Relaxed structures from a DFT study of these cases:
- an O vacancy with added 2 H near the interface of amorphous Al2O3 on β-Ga2O3(-201)
- an O vacancy near the interface of amorphous Al2O3 on β-Ga2O3(-201)

They can include metastable forms and reference structures, such as a clean host or a free molecule. Learned potentials proposed many of the starting structures, and made any amorphous part.

A periodic cell (Al48Ga60H2O161, charge +2), relaxed in r2SCAN:
271
Lattice="10.5862 0 0 0.3246 10.5813 0 0 0 25.3893" pbc="T T T"
Al 0.469 9.931 0.028
Ga 5.98 8.675 0.125
Ga 3.686 6.653 0.214
Ga 9.886 2.252 0.349
Ga 7.835 0.138 0.419
Ga 1.694 4.232 0.439
O 3.38 4.854 0.832
O 5.452 6.94 0.795
O 0.987 2.673 1.099
O 0.403 5.513 1.084
O 7.607 9.075 1.051
O 4.772 9.945 1.107
O 9.597 0.464 1.185
O 3.886 1.907 1.239
O 6.213 4.014 1.163
O 8.395 6.131 1.169
O 6.658 1.424 1.271
O 2.619 7.682 1.291
O 10.491 8.485 1.319
O 1.854 10.423 1.318
O 8.823 3.376 1.421
Ga 6.462 5.877 2.018
Ga 4.346 3.754 2.081
Ga 2.083 1.594 2.226
Ga 1.043 7.176 2.237
Ga 8.695 8.016 2.186
Ga 3.221 9.271 2.155
Ga 5.078 0.783 2.408
Ga 7.275 2.889 2.476
Ga 9.388 4.937 2.474
Ga 10.845 10.103 2.628
O 4.947 5.3 3.138
O 2.773 3.198 3.178
O 7.128 7.35 3.171
O 3.322 0.379 3.295
O 5.509 2.518 3.333
O 9.898 6.706 3.269
O 7.672 4.628 3.362
O 2.067 6.033 3.447
O 4.284 8.193 3.436
O 1.492 8.824 3.412
O 0.635 1.064 3.502
O 9.267 9.434 3.476
O 6.45 10.258 3.532
O 8.318 1.766 3.621
O 10.514 3.93 3.597
Ga 3.787 6.492 3.938
Ga 5.991 8.531 4.006
Ga 10.01 2.254 4.142
Ga 1.661 4.351 4.058
Ga 7.797 0.094 4.152
Ga 3.189 0.523 5.137
Ga 9.756 6.877 5.126
Ga 5.374 2.646 5.176
Ga 7.559 4.761 5.197
Ga 1.383 8.953 5.238
O 4.878 0.97 5.744
O 7.058 3.088 5.783
O 9.249 5.217 5.767
O 0.835 7.293 5.78
O 3.056 9.449 5.783
O 4.222 3.842 5.938
O 1.482 4.493 5.937
O 3.667 6.614 5.866
O 5.866 8.715 5.909
O 7.682 0.252 6.008
O 2.056 1.711 5.966
O 9.857 2.376 6.005
O 6.419 5.961 5.953
O 8.618 8.044 5.979
O 10.794 10.154 6.004
Ga 2.666 3.26 6.941
Ga 4.847 5.388 6.911
Ga 1.901 6.232 6.945
Ga 7.056 7.484 6.948
Ga 4.105 8.352 6.927
Ga 0.498 1.133 6.968
Ga 8.1 2.013 7.008
Ga 10.286 4.138 6.978
Ga 9.235 9.582 6.982
Ga 6.251 10.479 6.96
O 9.297 0.753 8.03
O 6.541 1.434 8.033
O 0.904 2.895 7.986
O 8.737 3.546 8.042
O 3.102 5.029 7.976
O 0.354 5.65 8.039
O 5.29 7.132 7.973
O 2.546 7.767 7.983
O 7.461 9.228 8.008
O 4.727 9.887 8.013
O 1.518 0.075 8.234
O 3.691 2.216 8.201
O 5.877 4.35 8.21
O 8.065 6.445 8.275
O 10.249 8.543 8.284
Ga 3.223 0.522 8.705
Ga 5.38 2.668 8.716
Ga 1.391 8.956 8.746
Ga 7.576 4.751 8.768
Ga 9.78 6.845 8.792
Ga 0.757 3.043 9.825
Ga 2.952 5.168 9.825
Ga 5.18 7.244 9.814
Ga 7.366 9.343 9.839
Ga 9.199 0.856 9.87
O 0.29 1.358 10.419
O 2.448 3.494 10.396
O 4.641 5.603 10.432
O 6.836 7.712 10.504
O 9.011 9.781 10.544
O 3.127 0.665 10.592
O 5.252 2.801 10.601
O 10.191 4.224 10.646
O 4.051 8.433 10.648
O 1.289 9.082 10.63
O 8.029 2.019 10.709
O 7.461 4.85 10.659
O 1.815 6.341 10.692
O 9.637 7.011 10.704
O 6.258 10.544 10.717
Ga 4.606 10.023 11.532
Ga 1.338 0.291 11.624
Ga 6.393 1.62 11.578
Ga 3.482 2.448 11.623
Ga 7.884 6.549 11.626
Ga 10.191 8.713 11.641
Ga 8.668 3.611 11.665
Ga 5.66 4.538 11.674
Ga 0.26 5.733 11.702
Ga 2.491 7.861 11.662
O 1.99 1.797 12.634
O 10.703 10.269 12.637
O 4.77 1.196 12.695
O 6.911 3.267 12.714
O 4.114 3.956 12.652
O 6.329 6.062 12.671
O 2.892 9.619 12.651
O 9.661 2.494 12.842
O 9.116 5.419 12.77
O 0.662 7.533 12.814
O 8.397 8.136 12.835
O 1.279 4.639 12.864
O 3.488 6.85 12.962
O 5.666 9.05 12.986
Ga 9.061 0.799 13.316
Ga 0.775 2.945 13.394
Ga 7.503 9.77 13.385
Ga 2.946 5.142 13.462
Ga 5.2 7.231 13.478
H 8.428 7.68 13.718
H 5.15 9.541 13.785
Al 2.755 9.76 14.42
Al 4.675 1.287 14.508
Al 6.913 3.389 14.526
Al 9.196 5.458 14.601
Al 0.595 7.641 14.646
O 4.487 10.155 14.81
O 6.338 1.746 14.929
O 8.571 3.867 15.046
O 1.318 0.297 15.138
O 0.226 5.967 15.115
O 9.095 0.987 15.178
O 0.747 2.944 15.22
O 5.7 4.548 15.178
O 8.062 6.708 15.198
O 2.189 8.263 15.162
O 7.262 9.549 15.237
O 2.909 5.075 15.268
O 5.391 7.397 15.305
O 3.544 2.335 15.364
O 10.002 8.774 15.394
Al 6.499 6.08 15.884
Al 1.86 1.761 16.042
Al 7.32 0.705 16.139
Al 4.088 3.933 16.11
Al 10.545 10.39 16.148
Al 9.651 2.743 16.213
Al 5.626 9.057 16.222
Al 1.38 5.158 16.462
Al 8.514 8.379 16.509
O 5.623 0.174 17.014
O 7.968 2.288 17.023
Al 2.364 8.331 16.988
O 0.121 1.4 17.117
O 10.485 4.187 17.186
O 3.982 9.085 17.21
O 8.725 10.214 17.249
O 7.011 5.272 17.343
O 1.519 6.797 17.327
O 6.795 8.116 17.348
O 2.667 4.164 17.423
O 1.065 9.495 17.428
O 2.613 1.056 17.552
O 5.127 3.559 17.652
O 9.338 7.204 17.695
Al 4.101 0.169 17.93
Al 6.999 3.411 18.094
Al 1.077 0.452 18.305
Al 8.258 5.94 18.373
Al 3.829 4.114 18.73
Al 0.359 7.41 18.711
Al 7.809 0.525 18.866
Al 10.233 4.086 18.928
O 8.476 4.24 18.984
O 6.638 1.904 19.148
Al 6.644 8.256 19.145
O 10.709 5.737 19.553
O 2.121 7.904 19.591
O 4.393 0.436 19.668
O 4.187 5.561 19.655
O 7.507 6.792 19.721
O 4.93 8.338 19.696
O 7.562 9.621 19.722
O 0.494 2.854 19.846
O 9.177 0.683 19.892
O 10.319 8.58 19.921
O 1.193 0.161 19.963
O 3.507 2.924 19.989
Al 3.618 7.171 20.12
Al 5.236 2.061 20.287
Al 1.963 3.054 20.823
Al 4.428 9.707 20.803
Al 10.553 1.264 20.924
Al 1.248 9.096 20.86
Al 9.08 9.587 20.892
O 5.831 3.712 20.959
Al 5.044 5.29 21.341
Al 0.341 5.806 21.311
Al 8.004 6.48 21.407
O 1.682 4.646 21.666
O 9.259 5.223 21.838
O 4.102 6.854 21.799
O 2.93 9.409 21.768
O 8.662 8.02 21.931
O 10.618 10.226 21.928
O 5.417 1.464 21.976
O 1.587 1.812 21.958
O 0.927 7.316 21.991
O 6.421 6.231 22.073
O 5.566 9.303 22.08
O 9.514 2.2 22.241
O 8.161 10.542 22.318
Al 6.176 0.057 22.753
Al 5.622 3.126 22.766
O 4.301 4.394 22.758
Al 5.497 7.632 22.833
Al 8.907 3.724 22.905
Al 9.27 0.64 23.226
Al 2.662 4.745 23.174
O 7.206 3.697 23.491
Al 3.113 9.398 23.564
Al 1.748 1.708 23.685
Al 0.992 7.36 23.73
Al 8.638 8.277 23.685
O 6.929 7.949 24
O 3.066 0.519 24.103
O 2.071 3.395 24.156
O 2.203 6.12 24.216
O 9.88 7.028 24.239
O 4.279 8.146 24.192
O 1.534 8.941 24.265
O 0.247 1.018 24.366
O 5.282 2.411 24.41
O 9.765 4.134 24.421
O 9.418 9.718 24.41
O 6.211 10.488 24.508
O 8.267 1.665 24.682
Al 4.499 0.966 25.143
Al 6.83 2.878 25.146
Al 9.591 5.651 25.301

A periodic cell (Al48Ga60H2O161, charge +4), relaxed in HSE06:
271
Lattice="10.5862 0 0 0.3246 10.5813 0 0 0 25.3893" pbc="T T T"
Al 0.429 9.936 0.038
Ga 5.944 8.692 0.14
Ga 3.649 6.659 0.215
Ga 7.815 0.147 0.432
Ga 9.861 2.256 0.358
Ga 1.656 4.24 0.42
O 3.344 4.858 0.808
O 5.417 6.953 0.783
O 7.58 9.084 1.045
O 0.967 2.678 1.088
O 6.191 4.015 1.141
O 0.369 5.516 1.082
O 4.734 9.951 1.103
O 9.569 0.472 1.19
O 3.861 1.909 1.227
O 8.367 6.14 1.174
O 6.634 1.434 1.257
O 2.593 7.683 1.299
O 10.461 8.492 1.329
O 1.822 10.424 1.322
O 8.813 3.387 1.425
Ga 4.323 3.763 2.049
Ga 6.444 5.891 1.989
Ga 3.195 9.277 2.145
Ga 2.058 1.6 2.216
Ga 1.017 7.179 2.227
Ga 8.674 8.025 2.181
Ga 5.048 0.799 2.384
Ga 7.254 2.913 2.451
Ga 9.373 4.944 2.466
Ga 10.829 10.105 2.63
O 4.93 5.306 3.099
O 2.76 3.204 3.151
O 7.108 7.36 3.151
O 3.303 0.386 3.283
O 5.499 2.523 3.312
O 9.887 6.71 3.268
O 7.661 4.637 3.352
O 4.264 8.202 3.431
O 1.472 8.825 3.412
O 0.612 1.07 3.493
O 2.048 6.046 3.452
O 9.241 9.45 3.472
O 6.417 10.271 3.507
O 8.297 1.796 3.606
O 10.501 3.943 3.596
Ga 3.778 6.494 3.898
Ga 1.653 4.352 4.024
Ga 5.975 8.54 3.972
Ga 7.763 0.126 4.082
Ga 9.994 2.266 4.114
Ga 3.212 0.509 5.118
Ga 5.397 2.64 5.147
Ga 9.793 6.851 5.116
Ga 7.581 4.756 5.179
Ga 1.421 8.929 5.228
O 4.894 0.972 5.731
O 7.07 3.092 5.777
O 9.267 5.205 5.768
O 3.696 6.601 5.84
O 0.846 7.295 5.814
O 3.082 9.44 5.78
O 4.256 3.825 5.929
O 1.512 4.473 5.912
O 6.453 5.955 5.949
O 5.901 8.712 5.884
O 7.684 0.272 5.953
O 2.084 1.684 5.961
O 9.876 2.361 5.989
O 8.675 8.02 6
O 10.838 10.116 6.034
Ga 9.206 9.63 6.846
Ga 2.702 3.238 6.905
Ga 10.318 4.105 6.942
Ga 4.88 5.377 6.878
Ga 1.959 6.196 6.894
Ga 7.082 7.477 6.926
Ga 4.156 8.337 6.888
Ga 6.267 10.483 6.928
Ga 0.534 1.119 6.95
Ga 8.122 2.027 6.981
O 3.146 5.011 7.948
O 2.592 7.735 7.947
O 9.326 0.745 7.997
O 6.579 1.428 8.021
O 0.94 2.875 7.958
O 8.764 3.534 8.043
O 0.409 5.618 7.999
O 5.33 7.135 7.952
O 7.512 9.238 7.97
O 4.772 9.876 7.994
O 1.568 0.058 8.24
O 3.718 2.204 8.19
O 5.902 4.349 8.195
O 8.103 6.429 8.258
O 10.278 8.544 8.386
Ga 3.283 0.51 8.697
Ga 5.406 2.667 8.671
Ga 7.592 4.743 8.748
Ga 9.819 6.723 8.776
Ga 1.541 8.932 8.761
H 9.816 9.03 9.168
Ga 9.275 0.885 9.831
Ga 0.85 3.026 9.79
Ga 3.042 5.148 9.79
Ga 5.227 7.259 9.792
Ga 7.386 9.359 9.801
O 9.166 9.696 10.289
O 0.365 1.353 10.395
O 2.523 3.487 10.387
O 4.71 5.615 10.417
O 6.902 7.71 10.453
O 3.208 0.64 10.588
O 5.314 2.807 10.566
O 10.272 4.191 10.609
O 7.519 4.829 10.649
O 1.901 6.333 10.633
O 4.094 8.452 10.615
O 1.331 9.066 10.618
O 9.716 6.962 10.651
O 6.36 10.543 10.751
O 8.151 1.905 10.866
Ga 1.453 0.267 11.542
Ga 6.405 1.643 11.548
Ga 3.559 2.438 11.612
Ga 8.738 3.62 11.641
Ga 0.358 5.708 11.613
Ga 7.957 6.584 11.646
Ga 2.557 7.847 11.621
Ga 4.693 10.005 11.61
Ga 5.74 4.561 11.653
Ga 10.17 8.659 11.669
H 6.662 8.841 12.405
O 10.721 10.278 12.518
O 2.052 1.792 12.607
O 4.202 3.957 12.618
O 8.525 8.231 12.644
O 2.934 9.607 12.638
O 4.815 1.175 12.679
O 6.991 3.225 12.703
O 9.214 5.367 12.688
O 6.39 6.073 12.663
O 1.407 4.704 12.837
O 0.767 7.498 12.754
O 5.802 8.945 12.839
O 9.841 2.601 12.863
O 3.551 6.876 12.968
Ga 9.573 0.943 13.44
Ga 0.976 3.039 13.389
Ga 3.086 5.158 13.447
Ga 5.259 7.288 13.461
Al 2.87 9.688 14.408
Al 4.754 1.123 14.505
Al 6.986 3.267 14.512
Al 9.294 5.338 14.479
Ga 8.456 8.286 14.461
Al 0.776 7.516 14.555
O 6.437 1.599 14.843
O 4.523 10.057 14.874
O 1.36 0.265 15.041
O 8.663 3.783 14.987
O 8.065 6.519 14.99
O 9.059 0.751 15.131
O 0.278 5.899 15.077
O 10.163 8.74 15.116
O 0.813 2.921 15.215
O 5.757 4.41 15.151
O 2.269 8.215 15.185
O 3.624 2.253 15.347
O 2.971 5.036 15.252
O 5.479 7.338 15.31
O 7.442 9.297 15.585
Al 6.517 5.944 15.763
Al 1.937 1.728 15.992
Al 10.731 10.334 15.981
Al 4.113 3.869 16.098
Al 7.282 0.734 16.222
Al 5.532 9.013 16.232
Al 9.687 2.802 16.277
Al 1.407 5.124 16.471
O 7.931 2.381 16.92
O 5.561 0.193 16.951
O 0.08 1.351 17.022
Al 2.338 8.29 17.022
O 10.491 4.184 17.209
O 7.017 5.322 17.291
O 1.444 6.778 17.332
Al 8.178 8.722 17.299
O 3.927 9.062 17.255
O 2.668 4.133 17.397
O 1.018 9.48 17.36
O 2.563 1.021 17.53
O 8.574 10.418 17.503
O 6.534 8.183 17.636
O 5.119 3.621 17.658
O 9.193 7.338 17.778
Al 4.064 0.15 17.922
Al 6.968 3.449 18.054
Al 1.01 0.448 18.273
Al 8.157 5.986 18.425
Al 3.8 4.154 18.734
Al 0.32 7.418 18.767
Al 10.173 4.116 18.951
O 8.418 4.269 18.956
Al 7.679 0.579 19.082
O 6.566 1.959 19.131
Al 6.432 8.227 19.404
O 10.603 5.767 19.569
O 2.008 7.9 19.591
O 4.35 0.445 19.657
O 4.089 5.593 19.69
O 0.426 2.867 19.841
O 7.392 6.767 19.801
O 4.736 8.36 19.813
O 7.489 9.577 19.795
O 1.096 0.163 19.933
O 10.239 8.612 19.926
O 9.078 0.701 20.021
O 3.444 2.94 19.962
Al 3.47 7.17 20.224
Al 5.154 2.103 20.288
Al 1.902 3.07 20.813
Al 1.159 9.118 20.885
Al 4.31 9.774 20.853
Al 10.504 1.272 20.964
O 5.757 3.732 20.958
Al 9.033 9.576 20.972
Al 0.257 5.806 21.339
Al 4.957 5.293 21.374
Al 7.928 6.46 21.484
O 1.615 4.659 21.648
O 2.828 9.421 21.786
O 1.539 1.813 21.938
O 9.188 5.207 21.855
O 3.991 6.825 21.873
O 5.377 1.463 21.952
O 0.858 7.317 21.993
O 8.611 8.002 21.962
O 10.578 10.216 21.958
O 6.322 6.25 22.107
O 5.48 9.319 22.091
O 9.478 2.197 22.271
O 8.108 10.524 22.359
Al 6.116 0.058 22.769
Al 5.566 3.123 22.766
O 4.226 4.363 22.756
Al 8.855 3.708 22.936
Al 5.41 7.648 22.87
Al 2.597 4.76 23.164
Al 9.221 0.648 23.261
O 7.151 3.684 23.483
Al 3.042 9.403 23.589
Al 1.694 1.717 23.675
Al 0.931 7.362 23.738
Al 8.579 8.29 23.716
O 6.866 7.972 23.999
O 3.009 0.527 24.092
O 2.001 3.405 24.133
O 2.134 6.118 24.216
O 9.821 7.033 24.246
O 4.207 8.156 24.206
O 1.474 8.937 24.279
O 0.206 1.019 24.371
O 5.237 2.399 24.396
O 9.716 4.142 24.427
O 9.377 9.725 24.429
O 6.15 10.491 24.51
O 8.237 1.67 24.685
Al 4.445 0.964 25.133
Al 6.781 2.86 25.136
Al 9.552 5.653 25.306

A periodic cell (Al48Ga60H2O161, charge +3, net moment 1 μB), relaxed in HSE06:
271
Lattice="10.5862 0 0 0.3246 10.5813 0 0 0 25.3893" pbc="T T T"
Al 0.434 9.936 0.038
Ga 5.945 8.694 0.141
Ga 3.65 6.66 0.216
Ga 7.819 0.149 0.434
Ga 9.863 2.257 0.36
Ga 1.659 4.242 0.42
O 3.347 4.858 0.807
O 5.421 6.952 0.782
O 7.585 9.083 1.041
O 0.97 2.678 1.085
O 6.192 4.016 1.146
O 0.371 5.518 1.081
O 4.735 9.951 1.106
O 9.574 0.473 1.19
O 3.862 1.909 1.229
O 8.37 6.141 1.176
O 6.636 1.435 1.26
O 2.594 7.684 1.299
O 10.466 8.493 1.329
O 1.826 10.423 1.321
O 8.813 3.39 1.424
Ga 6.445 5.893 1.996
Ga 4.324 3.764 2.056
Ga 2.06 1.601 2.218
Ga 1.022 7.179 2.233
Ga 8.677 8.025 2.183
Ga 3.198 9.275 2.152
Ga 5.049 0.799 2.391
Ga 7.255 2.913 2.458
Ga 9.375 4.945 2.47
Ga 10.833 10.104 2.631
O 2.761 3.206 3.15
O 4.93 5.308 3.102
O 7.109 7.362 3.151
O 3.305 0.385 3.287
O 5.499 2.524 3.317
O 9.891 6.711 3.269
O 7.663 4.639 3.355
O 4.27 8.196 3.429
O 1.477 8.826 3.412
O 0.615 1.071 3.489
O 2.055 6.042 3.451
O 9.243 9.451 3.465
O 6.424 10.265 3.502
O 8.305 1.79 3.598
O 10.509 3.939 3.587
Ga 3.781 6.493 3.917
Ga 1.658 4.351 4.036
Ga 5.977 8.539 3.984
Ga 7.767 0.124 4.088
Ga 9.999 2.266 4.119
Ga 3.216 0.506 5.127
Ga 9.796 6.852 5.122
Ga 5.398 2.639 5.159
Ga 7.584 4.756 5.188
Ga 1.426 8.927 5.234
O 4.902 0.962 5.721
O 7.079 3.085 5.762
O 9.278 5.2 5.753
O 3.699 6.596 5.85
O 0.856 7.289 5.804
O 3.092 9.43 5.771
O 4.256 3.827 5.931
O 1.519 4.47 5.917
O 5.902 8.705 5.889
O 7.688 0.265 5.951
O 2.09 1.686 5.963
O 9.886 2.362 5.985
O 6.454 5.95 5.958
O 8.676 8.021 5.997
O 10.841 10.116 6.023
Ga 2.712 3.233 6.927
Ga 10.324 4.108 6.949
Ga 4.885 5.368 6.903
Ga 1.96 6.196 6.908
Ga 7.086 7.475 6.94
Ga 4.155 8.337 6.906
Ga 9.213 9.629 6.854
Ga 6.268 10.482 6.938
Ga 0.539 1.117 6.957
Ga 8.125 2.027 6.983
O 2.582 7.742 7.947
O 9.335 0.744 7.98
O 6.58 1.424 8.005
O 0.949 2.875 7.963
O 8.768 3.544 8.017
O 3.148 5.008 7.96
O 0.406 5.63 7.989
O 5.327 7.126 7.962
O 7.511 9.232 7.971
O 4.766 9.876 7.992
O 1.578 0.052 8.23
O 3.742 2.193 8.194
O 5.912 4.324 8.203
O 8.114 6.42 8.248
O 10.276 8.552 8.389
Ga 3.284 0.509 8.728
Ga 5.427 2.644 8.73
Ga 7.599 4.737 8.761
Ga 9.823 6.726 8.796
Ga 1.54 8.938 8.786
H 9.811 9.042 9.174
Ga 9.263 0.908 9.819
Ga 0.86 3.016 9.806
Ga 3.047 5.13 9.812
Ga 5.225 7.245 9.81
Ga 7.381 9.358 9.81
O 9.16 9.716 10.276
O 0.361 1.34 10.383
O 2.539 3.463 10.386
O 4.721 5.591 10.419
O 6.904 7.7 10.441
O 3.197 0.629 10.605
O 5.333 2.765 10.61
O 10.279 4.205 10.583
O 7.528 4.85 10.648
O 1.903 6.317 10.643
O 4.081 8.438 10.613
O 1.322 9.065 10.634
O 8.1 2.021 10.68
O 9.723 6.973 10.655
O 6.341 10.539 10.734
Ga 1.385 0.269 11.62
Ga 6.477 1.59 11.616
Ga 3.568 2.406 11.632
Ga 8.75 3.617 11.618
Ga 0.355 5.703 11.627
Ga 7.955 6.577 11.645
Ga 2.548 7.84 11.634
Ga 4.681 10.002 11.613
Ga 5.74 4.529 11.671
Ga 10.169 8.694 11.693
H 6.65 8.835 12.423
O 2.041 1.781 12.61
O 4.186 3.941 12.626
O 8.514 8.219 12.628
O 2.932 9.588 12.648
O 10.677 10.296 12.573
O 4.813 1.155 12.704
O 6.982 3.249 12.697
O 9.216 5.374 12.685
O 6.384 6.062 12.664
O 9.752 2.532 12.821
O 1.356 4.636 12.842
O 0.767 7.487 12.753
O 5.774 8.917 12.828
O 3.53 6.835 12.967
Ga 9.056 0.861 13.252
Ga 0.862 2.945 13.372
Ga 3.031 5.112 13.44
Ga 5.236 7.259 13.461
Ga 8.463 8.301 14.438
Al 2.899 9.684 14.413
Al 4.769 1.124 14.527
Al 6.988 3.286 14.501
Al 9.3 5.344 14.475
Al 0.78 7.523 14.549
O 6.433 1.635 14.88
O 4.551 10.05 14.882
O 8.657 3.798 14.983
O 8.075 6.534 14.988
O 1.43 0.268 15.059
O 9.074 0.811 15.143
O 5.758 4.426 15.149
O 0.281 5.91 15.078
O 10.168 8.748 15.102
O 0.814 2.926 15.209
O 2.281 8.208 15.174
O 2.964 5.037 15.253
O 5.484 7.345 15.308
O 3.638 2.26 15.36
O 7.459 9.306 15.577
Al 6.527 5.955 15.756
Al 10.76 10.375 15.892
Al 1.949 1.743 15.994
Al 4.12 3.879 16.091
Al 7.351 0.752 16.201
Al 9.696 2.766 16.227
Al 5.545 9.026 16.226
Al 1.403 5.117 16.458
O 7.956 2.389 16.945
O 5.573 0.191 16.957
O 0.109 1.355 17.012
Al 2.339 8.294 17.001
O 10.489 4.177 17.192
O 7.023 5.332 17.286
O 1.453 6.779 17.333
Al 8.197 8.726 17.265
O 3.93 9.06 17.258
O 1.015 9.479 17.325
O 2.667 4.135 17.4
O 2.577 1.028 17.54
O 8.562 10.416 17.524
O 6.555 8.187 17.628
O 5.125 3.637 17.66
O 9.202 7.342 17.773
Al 4.074 0.153 17.917
Al 6.978 3.457 18.048
Al 1.017 0.429 18.243
Al 8.161 5.995 18.418
Al 3.801 4.159 18.728
Al 0.322 7.423 18.753
Al 10.169 4.115 18.926
O 8.416 4.285 18.964
Al 7.662 0.583 19.077
O 6.561 1.974 19.138
Al 6.441 8.237 19.391
O 10.607 5.768 19.56
O 2.007 7.907 19.6
O 4.351 0.449 19.661
O 4.089 5.595 19.695
O 0.413 2.878 19.847
O 7.397 6.777 19.798
O 4.745 8.361 19.815
O 7.469 9.593 19.824
O 1.078 0.168 19.914
O 10.235 8.613 19.923
O 9.054 0.706 20.035
O 3.446 2.949 19.966
Al 3.472 7.176 20.219
Al 5.153 2.109 20.289
Al 1.897 3.072 20.804
Al 4.313 9.776 20.848
Al 10.494 1.279 20.948
Al 1.155 9.127 20.871
O 5.756 3.737 20.971
Al 9.026 9.585 20.967
Al 0.257 5.806 21.326
Al 4.956 5.299 21.376
Al 7.929 6.466 21.477
O 1.615 4.66 21.647
O 2.826 9.43 21.78
O 1.54 1.814 21.931
O 9.187 5.213 21.856
O 3.991 6.832 21.872
O 5.379 1.47 21.957
O 0.854 7.312 21.993
O 8.611 8.006 21.962
O 10.577 10.221 21.954
O 6.324 6.256 22.105
O 5.468 9.328 22.103
O 9.478 2.201 22.275
O 8.107 10.521 22.375
Al 6.114 0.063 22.771
Al 5.567 3.13 22.77
O 4.228 4.375 22.767
Al 8.856 3.714 22.935
Al 5.41 7.652 22.869
Al 2.594 4.762 23.162
Al 9.227 0.649 23.259
O 7.153 3.688 23.49
Al 3.045 9.404 23.581
Al 1.694 1.718 23.667
Al 0.929 7.363 23.734
Al 8.579 8.298 23.712
O 6.866 7.978 23.999
O 3.011 0.529 24.09
O 2.002 3.406 24.131
O 2.131 6.118 24.218
O 9.82 7.039 24.249
O 4.205 8.156 24.207
O 1.477 8.937 24.275
O 0.21 1.021 24.37
O 5.238 2.402 24.4
O 9.718 4.147 24.427
O 9.383 9.726 24.431
O 6.149 10.495 24.514
O 8.24 1.672 24.689
Al 4.445 0.966 25.136
Al 6.784 2.861 25.141
Al 9.554 5.657 25.308
